Relaxed structures: amorphous Sb34Te58S8

A learned potential made each cell by melting and quenching, and DFT then relaxed it at 0 K.

A cell of the glass, with its volume free (8 S, 34 Sb and 58 Te atoms), relaxed in r2SCAN+rVV10:
100
Lattice="15.1226 0 0 0 15.1226 0 0 0 15.1226" pbc="T T T"
Sb 1.59 8.881 0.018
Te 3.161 6.148 0.1
S 11.869 12.71 0.123
Sb 4.558 11.41 0.547
Sb 8.573 11.54 0.649
Te 0.188 3.359 0.764
Te 10.486 5.005 0.806
Te 11.896 1.244 0.911
Sb 9.897 14.362 1.227
S 7.067 4.848 1.549
Sb 13.577 13.436 1.749
Te 7.709 1.311 1.754
S 3.832 3.277 1.805
Sb 5.851 7.061 1.804
Te 10.623 8.779 1.769
Te 2.457 12.981 1.876
Te 14.965 7.442 2.142
Te 3.435 9.362 2.18
Te 6.443 12.606 2.228
Sb 1.891 5.138 2.436
S 13.814 11.027 2.612
Sb 3.362 1.072 2.735
Te 0.531 1.309 2.767
Sb 10.443 2.872 2.777
Sb 11.805 6.563 3.22
S 7.497 8.477 3.2
Te 11.821 13.946 3.99
Te 4.397 6.342 4.176
Te 12.884 3.616 4.284
Sb 6.056 3.586 4.419
Sb 12.079 11.082 4.429
Te 6.677 0.725 4.583
Sb 0.622 11.255 4.648
Te 9.454 5.946 4.719
Te 0.311 7.927 4.852
Sb 5.858 9.118 4.902
Te 1.02 14.281 5.04
Te 3.775 2.123 5.488
Te 7.133 11.796 5.509
Sb 4.401 12.981 5.505
Te 1.375 3.61 5.605
Te 12.754 7.832 5.646
Te 10.072 1.736 6.135
S 13.831 11.385 6.188
Sb 11.129 4.365 6.403
Te 2.985 10.779 6.574
Te 14.229 0.297 6.669
Te 7.063 4.563 6.86
Te 2.418 6.925 7.371
Te 7.08 8.266 7.37
Te 10.454 10.935 7.479
Sb 7.8 1.952 7.807
Sb 11.2 13.747 7.874
Te 4.792 14.28 7.962
Sb 7.647 10.891 8.176
Te 13.919 4.442 8.264
Sb 1.718 4.299 8.365
Te 14.572 8.896 8.689
Te 0.886 0.91 8.803
Te 10.56 7.134 9.051
S 12.147 1.251 9.257
Sb 4.466 11.844 9.293
Te 4.768 3.812 9.518
Te 13.277 12.957 9.632
Te 8.99 14.256 9.629
Te 3.469 8.102 9.653
Te 8.94 3.391 9.969
Sb 12.401 10.294 9.973
Sb 13.135 6.446 10.154
Te 1.813 12.216 10.288
Sb 14.072 2.205 10.539
Sb 10.398 1.201 11.008
Sb 1.179 9.237 11.018
Te 3.249 1.845 11.116
Te 7.124 6.898 11.205
Sb 4.478 5.822 11.527
Te 5.674 13.081 11.595
Te 9.543 10.348 11.744
Te 1.389 4.342 11.899
Te 10.589 7.776 11.861
Sb 6.695 9.633 11.884
Te 11.776 4.485 12.078
Sb 6 1.713 12.478
Te 13.859 10.864 12.607
Sb 12.291 13.255 12.617
Te 0.186 6.845 12.725
Sb 3.136 12.468 12.846
Te 14.058 0.299 12.928
Te 3.643 9.317 12.943
S 5.446 3.997 13.374
Te 2.212 0.101 13.529
Te 8.608 13.623 13.838
Te 8.515 2.116 14.113
Sb 2.788 3.383 14.373
Sb 7.86 4.895 14.356
Sb 12.955 5.52 14.451
Te 4.816 0.271 14.661
Te 12.282 8.384 14.7
Te 6.923 9.438 14.732
Te 0.768 11.834 15.05

A cell of the glass, with its volume free (8 S, 34 Sb and 58 Te atoms), relaxed in r2SCAN+rVV10:
100
Lattice="15.1178 0 0 0 15.1178 0 0 0 15.1178" pbc="T T T"
Sb 5.643 7.689 0.008
Te 3.82 9.876 0.069
Sb 14.466 13.061 0.064
Te 0.924 0.516 0.184
Sb 8.662 4.829 0.239
Te 11.286 3.667 0.267
S 12.333 14.332 0.272
Te 5.138 0.966 0.5
Sb 3.204 14.029 0.549
Te 3.861 5.631 0.891
Te 10.032 7.676 1.138
Te 0.18 4.57 1.269
Sb 12.618 6.202 1.28
Te 7.21 14.208 1.78
Sb 6.04 10.657 1.857
Te 14.779 8.397 2.041
S 6.471 8.242 2.234
Te 10.769 11.033 2.174
Sb 11.823 13.742 2.64
Sb 2.181 11.483 2.93
S 14.118 13.123 3.068
Te 8.575 3.395 3.159
Sb 0.427 0.575 3.39
Sb 1.142 6.287 3.437
S 4.469 11.125 3.743
Te 2.781 14.145 3.75
Te 2.335 2.839 3.887
Te 8.593 11.338 3.949
Te 6.096 4.944 4.014
Sb 13.557 10.23 4.007
Te 13.438 3.293 4.124
Sb 10.339 5.363 4.136
Sb 5.082 2.219 4.302
Te 8.266 7.188 5.013
Te 6.35 14.083 5.208
Te 0.991 10.46 5.287
Te 8.821 0.142 5.408
Te 4.023 6.608 5.546
Te 12.408 8.036 5.456
Sb 14.494 5.697 5.739
Sb 9.898 9.88 6.113
Te 5.598 8.873 6.214
Te 11.989 12.028 6.22
Te 14.834 15.022 6.189
Sb 12.559 1.81 6.32
S 1.297 4.256 6.812
Te 10.873 4.574 6.846
Sb 1.966 1.514 7.17
Te 5.104 2.611 7.151
Te 3.913 10.777 7.275
Te 8.302 3.737 7.381
Te 0.945 7.745 7.448
Sb 7.23 6.432 7.615
Te 7.968 11.47 7.607
Sb 13.856 9.567 7.962
Te 9.327 0.504 8.099
Sb 5.818 15.073 8.064
Te 3.173 14.168 8.408
Sb 10.705 13.09 8.591
Te 9.462 7.619 8.897
Te 13.292 2.721 9.02
Sb 1.127 5.335 9.048
Te 3.953 6.242 9.229
Te 13.243 14.241 9.338
Te 0.535 11.397 9.545
Te 13.096 5.541 9.595
Te 0.811 1.901 9.791
S 6.002 8.87 10.118
Sb 8.203 10.03 10.076
Sb 4.462 10.798 10.115
Te 12.609 8.52 10.249
Te 5.609 3.699 10.377
Te 1.846 9.173 10.683
Te 6.755 12.742 10.688
Te 6.382 1.038 11.045
Sb 3.556 0.874 11.418
Te 10.008 1.712 11.474
Te 10.567 12.392 11.549
Sb 13.623 11.087 11.927
Sb 3.757 6.663 12.028
Sb 12.428 14.95 12.036
Te 1.34 5.235 12.393
Sb 11.807 4.175 12.482
Te 8.873 5.847 12.59
Te 3.078 13.475 12.621
S 14.543 13.446 12.685
Te 13.997 2.305 12.797
Sb 5.45 4.47 13.081
Te 5.513 11.704 13.062
Te 0.743 9.789 13.198
Sb 10.455 8.071 13.49
Te 13.136 6.697 13.632
Te 3.379 2.581 13.805
Te 7.942 10.05 13.865
Sb 9.619 1.152 14.247
Te 7.81 14.034 14.161
Sb 9.988 12.027 14.334
S 7.699 2.618 14.528
Te 12.781 10.426 14.729
Sb 1.434 6.637 14.818

A cell of the glass, with its volume free (8 S, 34 Sb and 58 Te atoms), relaxed in r2SCAN+rVV10:
100
Lattice="15.0579 0 0 0 15.0579 0 0 0 15.0579" pbc="T T T"
S 10.469 1.086 0.119
Te 9.844 11.678 0.318
Te 13.312 13.206 0.311
Te 2.365 8.223 0.509
Te 7.464 4.088 0.677
Sb 4.226 14.554 1.03
Sb 4.175 3.968 1.349
Te 10.95 4.998 1.488
Te 13.043 8.814 1.45
Sb 1.627 11.316 1.464
Sb 7.685 1.352 1.589
Sb 11.584 14.807 1.958
Te 13.412 1.821 2.26
Te 1.718 14.227 2.337
Te 1.665 3.726 2.649
Te 4.897 6.358 2.81
Sb 9.194 7.643 2.75
Te 11.284 10.702 2.755
Te 5.093 1.718 2.89
Sb 13.122 6.19 2.97
Te 7.052 9.442 2.981
Te 3.867 10.831 3.052
Te 6.887 13.363 3.117
Te 7.487 5.407 3.596
Te 9.063 1.491 4.01
Te 1.112 7.365 4.078
Te 10.291 4.103 4.423
Te 0.316 11.413 4.455
Te 9.171 12.823 4.609
Te 13.746 14.561 4.919
Te 14.368 3.98 5.022
Sb 3.089 5.473 5.167
Te 11.575 6.946 5.217
Sb 4.656 13.192 5.186
Te 13.046 10.178 5.259
Sb 8.27 10.235 5.432
Sb 2.283 9.546 5.472
Te 2.448 1.202 5.61
Te 5.597 3.606 5.963
Sb 12.705 1.853 6.114
S 4.194 7.342 6.486
Te 5.81 10.946 6.556
Sb 11.807 12.79 6.648
Sb 14.481 6.502 6.87
S 2.549 12.398 6.999
Te 9.784 3.266 7.168
Sb 0.849 14.504 7.335
Te 5.965 14.7 7.337
Sb 4.179 1.82 7.718
Te 1.628 4.795 7.749
Te 7.757 7.008 7.7
S 10.865 14.939 7.798
Te 0.661 9.046 7.945
Sb 7.286 4.255 8.212
Sb 10.45 6.025 8.27
Te 14.329 1.833 8.44
Te 11.473 8.869 8.51
Te 9.918 11.148 8.517
Sb 2.951 7.241 8.656
Te 13.77 12.484 8.686
S 13.325 5.958 9.091
Sb 3.771 12.697 9.135
Sb 12.437 14.92 9.672
Sb 8.156 13.533 9.835
Te 2.305 15.031 9.863
Te 7.464 1.207 10.126
Te 4.812 5.158 10.157
Te 5.01 9.352 10.198
Sb 13.521 8.19 10.472
S 2.165 11.211 10.471
Te 9.355 4.965 10.746
Sb 6.739 7.326 11.057
Te 11.282 2.961 11.237
S 2.239 2.949 11.611
Te 1.447 6.873 11.713
Te 6.173 12.529 11.755
Te 10.19 13.74 11.806
Te 12.764 10.905 11.922
Sb 14.999 3.615 12.043
Te 8.909 9.662 12.001
Sb 1.413 12.707 12.275
Sb 9.18 1.286 12.419
Sb 5 1.017 12.57
Te 13.786 1.105 12.604
Te 12.254 6.738 12.558
Sb 3.523 4.89 12.681
Sb 3.283 9.042 12.758
Te 6.502 3.449 13.065
Te 15.016 10.47 13.46
Te 5.399 7.385 13.664
Sb 11.2 9.183 13.818
Te 6.868 14.324 13.8
Sb 0.004 7.194 14.248
Te 3.458 12.042 14.212
S 3.373 1.156 14.491
Sb 7.63 10.075 14.549
Te 0.355 14.887 14.846
Sb 12.304 2.847 14.934
Te 0.345 4.35 14.884
Te 8.832 7.527 14.986

A cell of the glass, with its volume free (8 S, 34 Sb and 58 Te atoms), relaxed in r2SCAN+rVV10:
100
Lattice="15.1251 0 0 0 15.1251 0 0 0 15.1251" pbc="T T T"
Te 14.265 6.696 0.017
Te 1.157 3.754 0.243
Te 12.234 14.247 0.258
Te 6.186 14.469 0.43
S 5.021 2.97 0.616
Te 11.59 6.448 0.655
Te 6.647 9.641 0.721
Sb 2.527 1.274 0.849
S 0.337 0.074 1.142
Te 12.49 1.755 1.165
Sb 4.048 5.146 1.278
Sb 14.787 9.248 1.306
Te 11.825 10.215 1.287
Sb 8.161 7.349 1.639
Te 9.774 2.05 1.768
Te 2.559 8.269 1.886
Sb 3.359 11.283 2.917
Te 0.164 12.043 2.887
Te 0.553 3.769 2.985
Sb 12.207 12.65 3.029
Te 6.249 10.966 3.144
Te 11.228 5.264 3.155
Te 6.15 6.081 3.15
S 9.16 8.8 3.386
Te 9.203 13.404 3.518
Te 3.761 14.13 3.49
Te 3.248 3.988 3.758
Te 14.514 7.972 3.806
Te 6.968 1.625 3.96
Sb 1.079 14.685 4.28
Sb 9.868 0.862 4.547
Te 12.89 0.17 4.612
Sb 11.49 7.469 4.971
Sb 8.055 4.273 5.096
Sb 0.05 10.451 5.284
Te 7.573 8.848 5.358
Sb 4.13 7.772 5.588
Te 13.024 3.457 5.681
Te 12.063 11.25 5.726
Te 3.014 10.385 5.758
Sb 5.51 0.53 6.172
Sb 8.941 12.271 6.228
Te 1.959 1.74 6.295
Te 6.147 12.902 6.259
Te 1.829 6.389 6.5
S 6.029 4.314 6.559
Te 9.085 6.785 6.604
Te 0.76 13.174 6.632
Te 13.192 5.993 6.821
Sb 12.703 13.733 7.019
S 9.34 3.242 7.056
Te 9.868 14.64 7.431
Sb 14.319 2.001 7.86
Te 5.625 8.286 7.92
Te 0.801 8.598 8.146
Sb 3.042 4.189 8.187
S 6.729 0.994 8.295
Sb 2.733 14.947 8.318
Sb 7.336 3.389 8.465
Te 11.874 8.794 8.761
S 8.451 11.267 9.194
Te 0.401 4.197 9.283
Te 11.836 2.393 9.4
Sb 11.067 6.022 9.356
Te 0.019 11.22 9.521
Sb 5.907 11.378 9.476
Te 3.913 1.89 10.017
Te 0.482 15.044 10.038
Te 4.256 5.823 10.306
Sb 3.19 8.847 10.367
Te 11.827 12.548 10.395
Te 8.609 7.323 10.521
Te 2.558 11.747 10.52
Sb 9.087 13.392 10.465
Sb 14.334 8.677 10.746
Sb 10.443 9.958 10.948
Te 5.746 13.807 11.096
Sb 1.578 2.206 11.551
Te 12.796 5.999 11.619
Te 5.681 9.611 11.748
Te 12.977 1.517 11.789
Te 6.617 1.989 12.43
Sb 9.237 0.987 12.478
Te 9.778 3.737 12.739
Te 3.496 4.558 12.672
Te 1.495 8.256 12.654
S 12.273 9.281 12.731
Te 9.072 12.221 13.171
Te 8.858 7.261 13.276
Te 2.761 0.133 13.378
Sb 12.496 3.791 13.475
Te 6.244 6.085 13.536
Te 0.068 11.777 13.635
Sb 6.023 12.394 13.587
Sb 12.381 11.522 13.808
Sb 14.988 14.591 13.921
Sb 3.832 9.023 14.593
Sb 7.17 3.634 14.665
Te 3.369 11.755 14.955
Sb 8.965 14.663 15.056

A cell of the glass, with its volume free (8 S, 34 Sb and 58 Te atoms), relaxed in r2SCAN+rVV10:
100
Lattice="15.2111 0 0 0 15.2111 0 0 0 15.2111" pbc="T T T"
Te 14.137 6.15 0.064
Te 12.891 13.598 0.237
Sb 11.488 0.857 0.268
Te 15.186 3.591 0.293
Sb 7.919 6.289 0.492
Te 1.5 0.056 0.589
Sb 10.265 11.711 0.574
Sb 3.219 11.532 1
Sb 3.347 2.109 1.146
Te 8.729 14.656 1.29
Sb 7.465 2.375 1.361
Sb 1.068 8.514 1.378
Te 7.816 10.195 1.39
Te 5.747 4.857 1.692
Te 5.414 0.544 2.302
Te 6.016 11.98 2.548
Sb 11.446 4.237 2.629
Te 13.793 8.983 2.667
S 2.322 10.07 2.827
Te 13.182 1.269 2.94
Te 5.261 7.982 3.048
Te 10.177 6.707 3.128
Sb 12.153 13.833 3.281
Sb 0.84 0.151 3.444
Te 1.27 6.278 3.457
Te 2.26 2.754 3.774
Te 14.679 12.605 3.769
Te 9.596 2.588 4.077
Sb 6.839 5.991 4.41
Te 11.266 10.4 4.518
Te 5.26 10.328 4.677
Te 3.07 13.869 4.728
Te 13.068 4.609 5.049
Sb 4.376 1.153 5.117
Sb 14.726 7.875 5.111
Sb 8.471 10.52 5.146
Sb 3.29 7.074 5.396
S 4.813 5.104 5.581
Te 1.295 10.029 5.846
Sb 12.487 1.679 5.915
Sb 10.772 6.355 5.868
S 11.973 14.165 6.016
Te 9.01 4.152 6.328
Te 0.015 0.913 6.429
Te 8.083 7.979 6.379
Sb 14.233 13.365 6.534
Te 6.213 14.175 6.498
Te 12.675 10.168 6.92
Te 8.406 0.588 7.025
S 1.653 6.17 7.136
Te 8.976 11.847 7.613
Te 3.211 2.12 7.832
Te 4.699 8.489 7.863
Sb 5.587 3.779 8.44
Te 13.897 5.773 8.521
Te 0.623 9.803 8.509
Sb 10.329 9.504 8.555
Te 3.11 12.834 8.563
Te 12.978 2.171 8.852
Sb 2.255 7.512 9.092
Sb 6.229 11.208 9.131
Sb 4.737 15.138 9.079
Te 8.03 5.818 9.29
Te 11.424 6.141 9.363
Te 10.584 3.042 9.669
S 10.835 13.746 9.719
Sb 8.978 0.256 9.789
S 4.228 5.279 9.881
Sb 0.757 1.106 10.256
S 7.809 9.567 10.252
Sb 6.068 7.748 10.36
Te 14.823 12.996 10.508
Te 6.477 2.307 10.691
Te 6.945 13.517 10.719
Te 11.931 10.111 10.829
Te 0.804 3.837 10.938
Te 4.333 10.135 11.255
Sb 2.33 12.773 11.307
Te 3.119 0.348 11.678
Sb 8.304 4.524 11.862
Sb 3.391 4.119 11.961
Sb 11.465 13.599 12.061
Te 11.048 6.094 12.294
Te 14.326 15.171 12.328
Sb 10.051 8.842 12.571
Te 15.056 9.588 12.597
Sb 0.011 6.772 12.703
Te 10.281 0.908 12.827
Te 6.54 6.421 13.183
Te 9.164 12.055 13.185
Te 2.765 6.569 13.28
Sb 5.92 10.603 13.639
Te 13.295 2.506 13.772
Sb 7.616 14.704 13.868
Te 6.202 2.096 14.06
Te 5.023 13.24 14.152
Te 0.487 11.072 14.855
Te 9.771 4.319 15.024
Te 11.34 9.076 15.071
S 4.21 9.576 15.092

A cell of the glass, with its volume free (8 S, 34 Sb and 58 Te atoms), relaxed in r2SCAN+rVV10:
100
Lattice="15.1111 0 0 0 15.1111 0 0 0 15.1111" pbc="T T T"
Te 4.11 1.695 0.238
Te 4.901 6.123 0.23
Sb 10.59 1.391 0.648
Sb 2.824 9.372 0.877
Te 5.923 10.835 1.077
Te 11.766 5.376 1.417
Sb 3.007 13.023 1.406
Te 0.277 8.166 1.46
Te 8.259 3.02 1.612
Sb 4.405 3.903 1.949
Sb 13.209 10.859 2.016
Te 0.699 14.57 2.021
Te 12.637 2.848 2.065
Te 1.507 4.13 2.065
Te 8.403 7.309 2.086
Te 10.81 12.405 2.097
Sb 7.28 12.803 2.611
Te 4.388 7.405 2.681
S 12.199 8.692 2.662
S 2.449 11.004 2.716
Te 4.969 14.467 3.032
Sb 9.638 5.049 3.345
Sb 9.928 9.199 3.549
Sb 1.479 6.505 3.672
Te 11.536 0.271 4.405
Te 3.177 1.962 4.538
S 7.413 11.433 4.602
Sb 15.077 14.088 4.706
Te 13.676 11.472 4.796
Te 6.784 4.574 4.892
Te 14.033 5.415 4.889
Sb 5.259 10.013 4.997
S 2.21 13.257 5.275
S 7.38 0.681 5.411
Te 10.237 7.189 5.587
Te 0.784 9.674 5.627
Te 10.601 13.139 5.718
Te 2.9 4.446 5.811
S 14.891 1.822 5.899
S 6.987 8.492 5.929
Sb 4.824 0.248 6.114
Sb 12.944 7.726 6.113
Te 11.108 3.693 6.29
Te 3.106 8.042 6.444
Sb 12.707 1.207 6.899
Sb 7.922 2.769 6.916
Sb 5.905 6.493 6.857
Sb 8.238 13.971 7.073
Sb 0.346 3.929 7.218
Te 4.875 11.689 7.246
Sb 1.972 11.87 7.297
Te 9.206 10.475 7.744
Te 14.203 13.593 7.866
Te 5.253 2.36 8.081
Te 8.109 5.683 8.534
Te 9.648 0.717 8.704
Te 11.776 10.388 8.664
Te 12.527 6.874 8.837
Te 0.758 6.624 8.869
Te 3.002 14.303 8.911
Sb 11.125 4.394 9.037
Te 3.987 8.649 9.038
Te 13.457 2.845 9.553
Te 2.049 2.893 9.619
Sb 3.415 5.709 9.563
Sb 11.934 13.035 9.92
Te 7.629 9.649 9.981
Te 0.06 10.056 10.32
Te 6.792 13.55 10.312
Te 0.422 14.622 10.268
Sb 5.057 0.672 10.495
Te 7.64 2.436 10.988
Sb 0.219 4.722 11.057
Sb 7.323 6.735 11.065
Sb 10.113 9.681 11.5
S 9.952 12.355 11.459
Sb 8.907 14.913 11.614
Te 12.816 0.533 11.742
Sb 2.942 11.555 11.824
Sb 14.003 12.189 11.834
Te 9.981 6.535 11.906
Te 2.608 6.03 12.265
Te 4.77 9.514 12.449
Te 13.407 6.381 12.669
Sb 2.853 2.636 12.926
Te 6.618 4.18 12.93
Sb 15.093 8.727 12.864
Te 4.339 13.854 13.004
Te 1.797 15.04 13.092
Te 10.735 2.883 13.373
Te 12.627 10.052 13.514
Sb 6.692 11.511 13.541
Te 0.092 2.891 13.64
Te 8.661 9.535 13.964
Te 1.314 11.382 14.165
Sb 10.502 12.431 14.342
Te 12.668 14.368 14.279
Sb 9.069 4.869 14.511
Te 8.221 14.19 14.503
Te 0.141 5.501 14.896
